Relaxed structures from a DFT study of NH2 adsorbed on Mo(110) precovered with 1.8 CH2CHCH2 per nm²

They can include metastable forms and reference structures, such as a clean host or a free molecule. Learned potentials proposed many of the starting structures, and made any amorphous part.

A slab (C6H12Mo64N), relaxed in rev-vdW-DF2 with the first 32 atoms held:
83
Lattice="10.9074 0 0 -3.6358 10.2836 0 0 0 22.5" pbc="T T F"
Mo 0 0 6
Mo 2.727 0 6
Mo 5.454 0 6
Mo 8.181 0 6
Mo -0.909 2.571 6
Mo 1.818 2.571 6
Mo 4.545 2.571 6
Mo 7.272 2.571 6
Mo -1.818 5.142 6
Mo 0.909 5.142 6
Mo 3.636 5.142 6
Mo 6.363 5.142 6
Mo -2.727 7.713 6
Mo 0 7.713 6
Mo 2.727 7.713 6
Mo 5.454 7.713 6
Mo 0.909 1.285 8.226
Mo 3.636 1.285 8.226
Mo 6.363 1.285 8.226
Mo 9.089 1.285 8.226
Mo 0 3.856 8.226
Mo 2.727 3.856 8.226
Mo 5.454 3.856 8.226
Mo 8.181 3.856 8.226
Mo -0.909 6.427 8.226
Mo 1.818 6.427 8.226
Mo 4.545 6.427 8.226
Mo 7.272 6.427 8.226
Mo -1.818 8.998 8.226
Mo 0.909 8.998 8.226
Mo 3.636 8.998 8.226
Mo 6.363 8.998 8.226
Mo 8.175 0.007 10.436
Mo 0.909 5.14 10.432
Mo 6.362 5.139 10.448
Mo -0.928 10.279 10.433
Mo 5.453 0.019 10.479
Mo 1.82 2.573 10.48
Mo 4.557 2.563 10.471
Mo 7.296 2.563 10.47
Mo 9.999 2.554 10.467
Mo -1.811 5.138 10.48
Mo 3.627 5.154 10.461
Mo 0.005 7.699 10.472
Mo 2.728 7.73 10.451
Mo 5.446 7.723 10.473
Mo 8.173 7.704 10.455
Mo 7.257 10.281 10.471
Mo 1.049 1.257 12.64
Mo 2.744 3.835 12.618
Mo 5.451 3.895 12.57
Mo 8.134 3.911 12.607
Mo 4.604 6.391 12.605
Mo -0.93 6.471 12.623
Mo 7.285 6.463 12.623
Mo -1.869 9.044 12.618
Mo 0.787 8.992 12.589
Mo 3.615 8.989 12.633
Mo 6.381 9.013 12.603
Mo 6.396 1.232 12.684
Mo 3.697 1.281 12.709
Mo 9.069 1.316 12.65
Mo -0.016 3.859 12.688
Mo 1.845 6.426 12.682
N 5.057 1.4 14.399
C 9.453 2.989 14.358
C 3.281 7.295 14.351
C 1.032 2.882 14.476
C 0.793 7.394 14.468
H 9.35 1.874 14.639
H 3.374 8.416 14.618
H 0.998 1.762 14.692
H 0.821 8.515 14.664
H 8.561 3.523 14.785
C -0.198 3.589 14.824
C 2.025 6.695 14.82
H 4.175 6.776 14.788
H 1.956 3.285 14.939
H -0.131 6.995 14.935
H 5.133 0.607 15.045
H 5.019 2.259 14.958
H -0.208 4.413 15.542
H 2.039 5.876 15.544

A slab (C6H12Mo64N), relaxed in rev-vdW-DF2 with the first 32 atoms held:
83
Lattice="10.9074 0 0 -3.6358 10.2836 0 0 0 22.5" pbc="T T F"
Mo 0 0 6
Mo 2.727 0 6
Mo 5.454 0 6
Mo 8.181 0 6
Mo -0.909 2.571 6
Mo 1.818 2.571 6
Mo 4.545 2.571 6
Mo 7.272 2.571 6
Mo -1.818 5.142 6
Mo 0.909 5.142 6
Mo 3.636 5.142 6
Mo 6.363 5.142 6
Mo -2.727 7.713 6
Mo 0 7.713 6
Mo 2.727 7.713 6
Mo 5.454 7.713 6
Mo 0.909 1.285 8.226
Mo 3.636 1.285 8.226
Mo 6.363 1.285 8.226
Mo 9.089 1.285 8.226
Mo 0 3.856 8.226
Mo 2.727 3.856 8.226
Mo 5.454 3.856 8.226
Mo 8.181 3.856 8.226
Mo -0.909 6.427 8.226
Mo 1.818 6.427 8.226
Mo 4.545 6.427 8.226
Mo 7.272 6.427 8.226
Mo -1.818 8.998 8.226
Mo 0.909 8.998 8.226
Mo 3.636 8.998 8.226
Mo 6.363 8.998 8.226
Mo -0.908 2.57 10.449
Mo 4.535 2.575 10.443
Mo -2.725 7.714 10.433
Mo 2.721 7.723 10.442
Mo 2.733 0.013 10.463
Mo 5.44 0.008 10.476
Mo 1.836 2.56 10.454
Mo 7.255 2.562 10.467
Mo 0.929 5.144 10.465
Mo 3.63 5.143 10.486
Mo 6.358 5.124 10.454
Mo 9.078 5.156 10.461
Mo 0.009 7.716 10.478
Mo 5.46 7.709 10.473
Mo -3.63 10.266 10.476
Mo 4.538 10.279 10.454
Mo 0.809 1.308 12.622
Mo 3.618 1.281 12.646
Mo 6.375 1.296 12.607
Mo 9.038 1.317 12.617
Mo 0.001 3.796 12.555
Mo 8.266 3.826 12.632
Mo 5.459 3.893 12.645
Mo -0.9 6.358 12.621
Mo 4.525 6.511 12.565
Mo 0.981 8.926 12.616
Mo 3.633 9.028 12.614
Mo 6.355 9.06 12.627
Mo 2.765 3.836 12.682
Mo 1.77 6.377 12.718
Mo 7.259 6.43 12.679
Mo -1.789 8.996 12.685
N 2.241 5.065 14.401
C 5.82 5.597 14.36
C -0.356 9.861 14.354
C 8.306 5.452 14.463
C -2.842 9.97 14.468
H 3.382 0.695 14.629
H 5.7 4.484 14.64
H 0.831 0.808 14.678
H 8.26 4.334 14.688
H 4.955 6.165 14.788
C 7.089 6.179 14.817
C -1.613 9.265 14.821
H 0.537 9.333 14.787
H -1.668 5.846 14.92
H 7.14 9.574 14.936
H 1.436 4.804 14.979
H 3.011 5.288 15.039
H 7.096 7.004 15.534
H -1.605 8.442 15.54

A slab (C6H12Mo64N), relaxed in rev-vdW-DF2 with the first 32 atoms held:
83
Lattice="10.9074 0 0 -3.6358 10.2836 0 0 0 22.5" pbc="T T F"
Mo 0 0 6
Mo 2.727 0 6
Mo 5.454 0 6
Mo 8.181 0 6
Mo -0.909 2.571 6
Mo 1.818 2.571 6
Mo 4.545 2.571 6
Mo 7.272 2.571 6
Mo -1.818 5.142 6
Mo 0.909 5.142 6
Mo 3.636 5.142 6
Mo 6.363 5.142 6
Mo -2.727 7.713 6
Mo 0 7.713 6
Mo 2.727 7.713 6
Mo 5.454 7.713 6
Mo 0.909 1.285 8.226
Mo 3.636 1.285 8.226
Mo 6.363 1.285 8.226
Mo 9.089 1.285 8.226
Mo 0 3.856 8.226
Mo 2.727 3.856 8.226
Mo 5.454 3.856 8.226
Mo 8.181 3.856 8.226
Mo -0.909 6.427 8.226
Mo 1.818 6.427 8.226
Mo 4.545 6.427 8.226
Mo 7.272 6.427 8.226
Mo -1.818 8.998 8.226
Mo 0.909 8.998 8.226
Mo 3.636 8.998 8.226
Mo 6.363 8.998 8.226
Mo 4.548 2.563 10.445
Mo 2.741 7.726 10.45
Mo 2.719 0.011 10.478
Mo 5.43 0.003 10.458
Mo 8.172 0.008 10.479
Mo 10.9 0.002 10.454
Mo 1.829 2.553 10.48
Mo 7.265 2.562 10.454
Mo 9.99 2.555 10.465
Mo 0.912 5.127 10.453
Mo 3.632 5.146 10.462
Mo 6.38 5.146 10.466
Mo -1.811 5.151 10.461
Mo 0.009 7.708 10.468
Mo 5.461 7.718 10.464
Mo 8.175 7.72 10.465
Mo 9.183 1.241 12.618
Mo 6.359 1.315 12.641
Mo 0.062 3.874 12.63
Mo 2.855 3.892 12.602
Mo 5.452 3.908 12.604
Mo -0.964 6.444 12.597
Mo 7.226 6.413 12.643
Mo 4.503 6.462 12.62
Mo -1.838 8.946 12.567
Mo 0.89 9.017 12.605
Mo 3.624 8.999 12.59
Mo 6.343 8.979 12.617
Mo 0.912 1.334 12.702
Mo 3.649 1.256 12.707
Mo 8.193 3.816 12.697
Mo 1.774 6.451 12.704
N 2.269 1.212 14.395
C 7.868 2.174 14.359
C 0.337 5.555 14.366
C 6.913 4.469 14.486
C 2.823 5.494 14.496
H 6.854 1.695 14.631
H 0.264 4.433 14.625
H 5.875 4.037 14.68
H 2.81 4.371 14.682
H 8.67 1.51 14.784
C 8.001 3.558 14.831
H -0.57 6.064 14.79
C 1.579 6.173 14.844
H 2.314 0.36 14.964
H 2.207 2.011 15.034
H 6.967 5.471 14.956
H 3.737 5.908 14.966
H 8.776 3.833 15.55
H 1.554 7.001 15.555

A slab (C6H12Mo64N), relaxed in rev-vdW-DF2 with the first 32 atoms held:
83
Lattice="10.9074 0 0 -3.6358 10.2836 0 0 0 22.5" pbc="T T F"
Mo 0 0 6
Mo 2.727 0 6
Mo 5.454 0 6
Mo 8.181 0 6
Mo -0.909 2.571 6
Mo 1.818 2.571 6
Mo 4.545 2.571 6
Mo 7.272 2.571 6
Mo -1.818 5.142 6
Mo 0.909 5.142 6
Mo 3.636 5.142 6
Mo 6.363 5.142 6
Mo -2.727 7.713 6
Mo 0 7.713 6
Mo 2.727 7.713 6
Mo 5.454 7.713 6
Mo 0.909 1.285 8.226
Mo 3.636 1.285 8.226
Mo 6.363 1.285 8.226
Mo 9.089 1.285 8.226
Mo 0 3.856 8.226
Mo 2.727 3.856 8.226
Mo 5.454 3.856 8.226
Mo 8.181 3.856 8.226
Mo -0.909 6.427 8.226
Mo 1.818 6.427 8.226
Mo 4.545 6.427 8.226
Mo 7.272 6.427 8.226
Mo -1.818 8.998 8.226
Mo 0.909 8.998 8.226
Mo 3.636 8.998 8.226
Mo 6.363 8.998 8.226
Mo 2.71 0.01 10.429
Mo 0.924 5.138 10.442
Mo 4.54 10.277 10.438
Mo -0.003 0.006 10.48
Mo 5.445 0.009 10.467
Mo 1.818 2.568 10.479
Mo 4.558 2.565 10.481
Mo 7.293 2.568 10.465
Mo 10.003 2.555 10.464
Mo -1.816 5.144 10.481
Mo 3.633 5.145 10.466
Mo 6.345 5.143 10.451
Mo -2.732 7.727 10.463
Mo -0.009 7.713 10.469
Mo 2.724 7.707 10.452
Mo 5.463 7.708 10.477
Mo 1.041 1.254 12.633
Mo 2.729 3.871 12.615
Mo 5.468 3.898 12.567
Mo 8.123 3.874 12.602
Mo -0.842 6.406 12.607
Mo 1.824 6.429 12.61
Mo 4.538 6.465 12.621
Mo -1.832 8.987 12.642
Mo 0.908 8.954 12.567
Mo 3.576 9.027 12.594
Mo 6.256 9.04 12.627
Mo 6.369 1.242 12.69
Mo 3.684 1.28 12.676
Mo 9.068 1.305 12.652
Mo -0.035 3.844 12.724
Mo 7.313 6.444 12.726
N 5.016 1.337 14.394
C 9.422 2.95 14.384
C -2.15 7.335 14.384
C 1.002 2.834 14.507
C 6.269 7.456 14.503
H 9.31 1.832 14.648
H -2.036 8.454 14.642
H 0.969 1.708 14.692
H 6.306 8.582 14.688
H 8.53 3.476 14.811
H -1.258 6.812 14.815
C -0.226 3.532 14.861
C 7.497 6.757 14.861
H 5.086 0.528 15.019
H 4.953 2.182 14.97
H 1.923 3.233 14.973
H 5.347 7.063 14.972
H -0.227 4.357 15.576
H 7.496 5.935 15.58

A slab (C6H10Mo64), relaxed in rev-vdW-DF2 with the first 32 atoms held:
80
Lattice="10.9074 0 0 -3.6358 10.2836 0 0 0 22.5" pbc="T T F"
Mo 0 0 6
Mo 2.727 0 6
Mo 5.454 0 6
Mo 8.181 0 6
Mo -0.909 2.571 6
Mo 1.818 2.571 6
Mo 4.545 2.571 6
Mo 7.272 2.571 6
Mo -1.818 5.142 6
Mo 0.909 5.142 6
Mo 3.636 5.142 6
Mo 6.363 5.142 6
Mo -2.727 7.713 6
Mo 0 7.713 6
Mo 2.727 7.713 6
Mo 5.454 7.713 6
Mo 0.909 1.285 8.226
Mo 3.636 1.285 8.226
Mo 6.363 1.285 8.226
Mo 9.089 1.285 8.226
Mo 0 3.856 8.226
Mo 2.727 3.856 8.226
Mo 5.454 3.856 8.226
Mo 8.181 3.856 8.226
Mo -0.909 6.427 8.226
Mo 1.818 6.427 8.226
Mo 4.545 6.427 8.226
Mo 7.272 6.427 8.226
Mo -1.818 8.998 8.226
Mo 0.909 8.998 8.226
Mo 3.636 8.998 8.226
Mo 6.363 8.998 8.226
Mo 2.727 0 10.448
Mo 8.18 0 10.438
Mo 0.909 5.141 10.435
Mo 6.363 5.142 10.443
Mo 5.465 0.009 10.464
Mo 1.809 2.584 10.476
Mo 4.549 2.578 10.452
Mo 7.281 2.565 10.472
Mo 9.995 2.555 10.464
Mo -1.811 5.135 10.476
Mo 3.629 5.149 10.475
Mo 0.008 7.699 10.475
Mo 2.73 7.729 10.464
Mo 5.444 7.718 10.473
Mo 8.176 7.705 10.452
Mo 7.26 10.274 10.464
Mo 1.007 1.25 12.637
Mo 3.68 1.249 12.611
Mo 6.349 1.274 12.608
Mo 9.095 1.302 12.635
Mo 2.738 3.809 12.622
Mo 5.449 3.832 12.611
Mo 8.117 3.906 12.609
Mo 4.608 6.378 12.608
Mo -0.919 6.475 12.622
Mo 7.276 6.452 12.611
Mo -1.863 9.035 12.611
Mo 0.809 9.033 12.636
Mo 3.629 8.982 12.635
Mo 6.375 9.01 12.607
Mo -0.021 3.851 12.688
Mo 1.839 6.43 12.688
C 9.431 2.982 14.355
C 3.29 7.301 14.354
C 1.009 2.863 14.483
C 0.804 7.417 14.484
H 9.327 1.866 14.628
H 3.39 8.418 14.628
H 0.966 1.743 14.695
H 0.849 8.537 14.694
H 8.54 3.513 14.787
C -0.219 3.576 14.823
C 2.032 6.706 14.824
H 4.18 6.773 14.789
H 1.931 3.257 14.956
H -0.118 7.025 14.958
H -0.227 4.403 15.537
H 2.043 5.882 15.542
